Relaxed surfaces of AgAlMn2Te4 (I-42m)

Miller indices refer to the conventional cell with roughly a = 6.3 Å, c = 12.3 Å. A slab's termination, or an adsorbate's site, needn't be the most stable one. Unless it was free, the lattice is the bulk crystal's, which may come from another functional.

A (001) slab (3 Ag, 3 Al, 6 Mn and 12 Te atoms), relaxed in r2SCAN+rVV10:
24
Lattice="6.3055 0 0 0 6.3055 0 0 0 32.8012" pbc="T T F"
Te 4.75 1.406 8.623
Te 1.556 4.899 8.623
Mn 0 3.153 9.854
Al 0 0 10.106
Ag 3.153 3.153 10.115
Te 1.47 1.522 11.792
Te 4.835 4.783 11.792
Mn 3.153 0 13.314
Mn 0 3.153 13.357
Te 4.653 1.638 14.872
Te 1.652 4.668 14.872
Ag 0 0 16.401
Al 3.153 3.153 16.401
Te 1.653 1.637 17.931
Te 4.652 4.669 17.931
Mn 0 3.153 19.441
Mn 3.153 0 19.49
Te 4.837 1.523 21.009
Te 1.469 4.783 21.009
Al 0 0 22.695
Ag 3.153 3.153 22.683
Mn 0 3.153 22.946
Te 1.558 1.407 24.177
Te 4.748 4.899 24.177

A (001) slab (3 Ag, 3 Al, 6 Mn and 12 Te atoms), relaxed in r2SCAN+rVV10 with the first 12 atoms held:
24
Lattice="6.3055 0 0 0 6.3055 0 0 0 31.2728" pbc="T T F"
Te 4.799 1.506 11.805
Te 1.506 4.799 11.805
Al 0 0 13.334
Ag 3.153 3.153 13.334
Te 1.506 1.506 14.862
Te 4.799 4.799 14.862
Mn 3.153 0 16.401
Mn 0 3.153 16.401
Te 4.659 1.647 17.939
Te 1.647 4.659 17.939
Ag 0 0 19.467
Al 3.153 3.153 19.467
Al 3.153 3.153 6.551
Ag 0 0 8.626
Te 1.848 1.848 8.729
Te 4.457 4.457 8.729
Mn 3.153 0 10.243
Mn 0 3.153 10.243
Te 1.671 1.67 21.01
Te 4.635 4.636 21.01
Mn 3.153 0 22.577
Mn 0 3.153 22.576
Te 5.312 0.994 24.043
Te 0.993 5.312 24.043

A (110) slab (3 Ag, 3 Al, 6 Mn and 12 Te atoms), relaxed in r2SCAN+rVV10 with the first 8 atoms held:
24
Lattice="7.583 0 0 -2.3398 7.213 0 0 0 25.6461" pbc="T T F"
Al 0 0 11.659
Te 0.016 2.622 11.659
Ag 2.622 3.607 11.659
Te 2.755 6.389 11.659
Te -1.104 6.314 13.789
Mn 3.792 0 13.888
Mn -1.17 3.607 13.888
Te 3.858 2.708 13.987
Te 0.031 2.875 7.001
Te 2.518 6.294 7.001
Al 2.2 3.911 7.821
Ag 7.105 0.346 7.924
Te 3.886 2.686 9.335
Mn -1.113 3.562 9.349
Mn 1.512 7.171 9.348
Te -1.055 6.279 9.586
Te 0.139 2.662 16.062
Al 2.584 3.635 16.124
Te 2.755 6.26 16.062
Ag -2.031 6.989 16.358
Mn 3.177 0.22 17.562
Mn 6.015 4.126 17.561
Te 3.739 2.796 18.289
Te -1.164 6.36 18.883

A (102) slab (5 Ag, 5 Al, 10 Mn and 20 Te atoms), relaxed in r2SCAN+rVV10:
40
Lattice="6.3055 0 0 0 17.5934 0 0 0 23.2986" pbc="T T F"
Te 1.731 8.655 6.814
Te 1.421 4.293 6.921
Te 1.495 17.224 7.231
Te 1.628 12.824 7.253
Ag 2.597 2.074 7.952
Mn 2.571 6.374 8.01
Al 2.764 10.635 7.986
Mn 2.556 15.091 8.4
Mn 0.263 4.148 9.288
Ag 0.441 8.442 9.258
Te 4.94 1.955 9.406
Al 0.101 17.391 9.371
Te 4.868 6.315 9.451
Te 4.822 10.62 9.529
Mn 0.056 12.863 9.464
Te 4.969 15.165 9.508
Mn 3.277 1.948 11.514
Te 1.8 4.221 11.588
Al 3.455 6.292 11.646
Te 1.591 17.39 11.582
Te 1.8 8.364 11.704
Te 1.591 12.79 11.716
Ag 3.188 15.092 11.678
Mn 3.276 10.638 11.78
Te 4.823 1.967 13.764
Te 4.867 6.269 13.841
Te 4.981 15.012 13.826
Mn 0.057 17.319 13.834
Te 4.94 10.624 13.886
Al 0.104 12.778 13.929
Ag 0.442 4.144 14.035
Mn 0.265 8.433 14.005
Mn 2.526 15.089 14.838
Al 2.764 1.947 15.307
Mn 2.571 6.207 15.285
Ag 2.597 10.506 15.341
Te 1.637 17.348 16.038
Te 1.512 12.957 16.057
Te 1.42 8.288 16.373
Te 1.731 3.927 16.479

A (112) slab (3 Ag, 3 Al, 6 Mn and 12 Te atoms, net moment 0.7 μB), relaxed in r2SCAN+rVV10 with the first 8 atoms held:
24
Lattice="7.583 0 0 0 8.9173 0 0 0 22.598" pbc="T T F"
Te 7.567 4.459 10.807
Te 3.725 2.13 10.893
Te 3.725 6.787 10.893
Te 7.45 0 10.967
Al 4.961 0 11.792
Mn 1.17 2.229 11.792
Ag 4.961 4.459 11.792
Mn 1.17 6.688 11.792
Te 2.645 0.032 7.161
Te 6.363 2.333 7.202
Te 6.358 6.655 7.209
Te 2.473 4.495 7.395
Al 7.509 4.493 8.028
Mn 3.805 6.752 8.048
Ag 0.053 0.036 8.094
Mn 3.809 2.238 8.059
Mn 6.001 6.594 13.424
Mn 5.988 2.497 13.487
Al 2.211 4.785 13.54
Ag 2.188 0.206 13.844
Te 4.936 0.09 14.408
Te 0.94 2.614 14.484
Te 0.867 6.804 14.586
Te 4.613 4.585 14.68

A (101) slab (6 Ag, 6 Al, 12 Mn and 24 Te atoms), relaxed in r2SCAN+rVV10 with the first 26 atoms held:
48
Lattice="7.583 0 0 -2.3398 11.4694 0 0 0 31.2242" pbc="T T F"
Mn 3.792 5.2 11.406
Mn -1.17 10.935 11.406
Te -0.016 1.818 12.042
Te 2.606 7.553 12.042
Ag 4.961 1.198 12.808
Ag 0 6.933 12.808
Te 3.725 3.574 13.574
Te -1.236 9.309 13.574
Mn 1.17 2.932 14.21
Mn 3.792 8.666 14.21
Te -0.133 5.183 14.971
Te 2.489 10.918 14.971
Al 4.961 4.665 15.612
Al 0 10.4 15.612
Te 1.104 1.152 16.253
Te 3.725 6.886 16.253
Mn 6.131 0.664 17.014
Mn 1.17 6.398 17.014
Te 4.945 3.016 17.65
Te -0.016 8.751 17.65
Ag 2.34 2.397 18.416
Ag 4.961 8.132 18.416
Te 1.104 4.773 19.182
Te 3.725 10.507 19.182
Mn 6.131 4.13 19.818
Mn 1.17 9.865 19.818
Te 1.658 8.129 7.743
Te 6.409 2.795 7.813
Ag 7.223 0.402 8.433
Te 2.561 4.136 9.247
Mn -0.446 7.602 9.154
Mn 4.353 2.16 9.44
Te 5.212 9.488 9.442
Al 2.63 9.058 9.888
Al 0.151 3.458 9.969
Te 1.42 11.319 10.647
Te 6.378 5.599 10.725
Te 2.175 0.622 20.524
Te 4.681 6.328 20.554
Al 7.213 0.349 21.247
Al 2.189 5.793 21.329
Mn 5.726 8.67 21.255
Mn 3.479 2.599 21.813
Te 0.748 7.987 21.794
Te 6.153 2.581 22.006
Ag 2.759 9.485 22.541
Te 5.128 10.272 23.325
Te 2.219 4.299 23.354

A (111) slab (5 Ag, 5 Al, 10 Mn and 20 Te atoms), relaxed in r2SCAN+rVV10 with the first 16 atoms held:
40
Lattice="8.9173 0 0 -4.4587 13.0526 0 0 0 24.4475" pbc="T T F"
Te 2.13 4.328 10.44
Te 6.787 4.328 10.44
Al 0 5.765 10.962
Ag 4.459 5.765 10.962
Te 4.459 0.709 11.39
Te 0 0.641 11.577
Mn 2.229 2.121 12.009
Mn 6.688 2.121 12.009
Te -2.329 10.093 12.535
Te 2.329 10.093 12.535
Ag 0 11.53 13.057
Al 4.459 11.53 13.057
Te 0 6.474 13.486
Te 4.459 6.406 13.673
Mn -2.229 7.886 14.105
Mn 2.229 7.886 14.105
Te 0 2.421 6.982
Te 4.46 2.036 7.46
Te -2.224 11.569 8.343
Te 2.229 11.573 8.348
Mn 2.027 2.267 8.616
Mn 6.893 2.262 8.619
Ag 0.005 0.193 8.66
Al 0.001 12.788 8.668
Te 4.459 7.888 9.248
Te 0.001 7.82 9.385
Mn -2.269 9.295 9.815
Mn 2.271 9.295 9.816
Al 4.458 3.863 13.101
Ag 0 3.671 13.738
Mn 2.424 0.085 14.232
Mn 6.493 0.085 14.232
Te 2.473 2.798 14.601
Te 6.444 2.798 14.6
Te 4.459 12.506 15.484
Te 0 12.336 15.913
Ag 4.458 9.816 16.115
Al 0.001 9.758 16.241
Te -2.136 8.474 16.741
Te 2.136 8.472 16.742

A (213) slab (5 Ag, 5 Al, 10 Mn and 20 Te atoms), relaxed in r2SCAN+rVV10 with the first 14 atoms held:
40
Lattice="7.583 0 0 2.6216 13.8537 0 0 0 25.6883" pbc="T T F"
Al 4.961 7.671 10.944
Te 7.567 12.232 11.153
Mn 8.753 9.823 11.524
Te 1.104 0.605 11.843
Ag 4.961 11.976 12.104
Te 4.828 2.642 12.469
Mn 6.131 0.275 12.685
Te 1.104 4.718 12.952
Al 2.34 2.427 13.265
Te 4.945 6.989 13.475
Mn 6.131 4.58 13.845
Te 8.687 9.215 14.164
Ag 2.34 6.732 14.426
Te 4.828 11.252 14.791
Te 6.425 11.444 6.97
Te 10.066 13.342 7.72
Te 3.779 1.567 8.334
Ag 7.119 9.514 8.585
Mn 4.31 11.656 8.577
Al 7.596 13.179 8.56
Te 7.65 3.698 8.76
Mn 1.235 1.37 9.115
Te 3.869 6.019 9.347
Ag 5.098 3.551 9.763
Mn 1.447 5.346 10.195
Te 7.539 7.696 10.435
Te 3.718 9.986 10.643
Mn 6.129 13.527 14.084
Mn 6.14 8.927 15.014
Mn 3.394 4.257 15.319
Te 8.562 13.343 15.307
Ag 7.336 1.858 15.352
Al 2.313 11.069 15.647
Te 2.467 1.694 15.782
Te 5.895 3.951 16.5
Al 7.228 6.143 16.795
Mn 3.41 8.213 16.857
Te 2.167 5.799 17.245
Te 6.05 8.23 17.621
Te 2.354 10.292 18.053
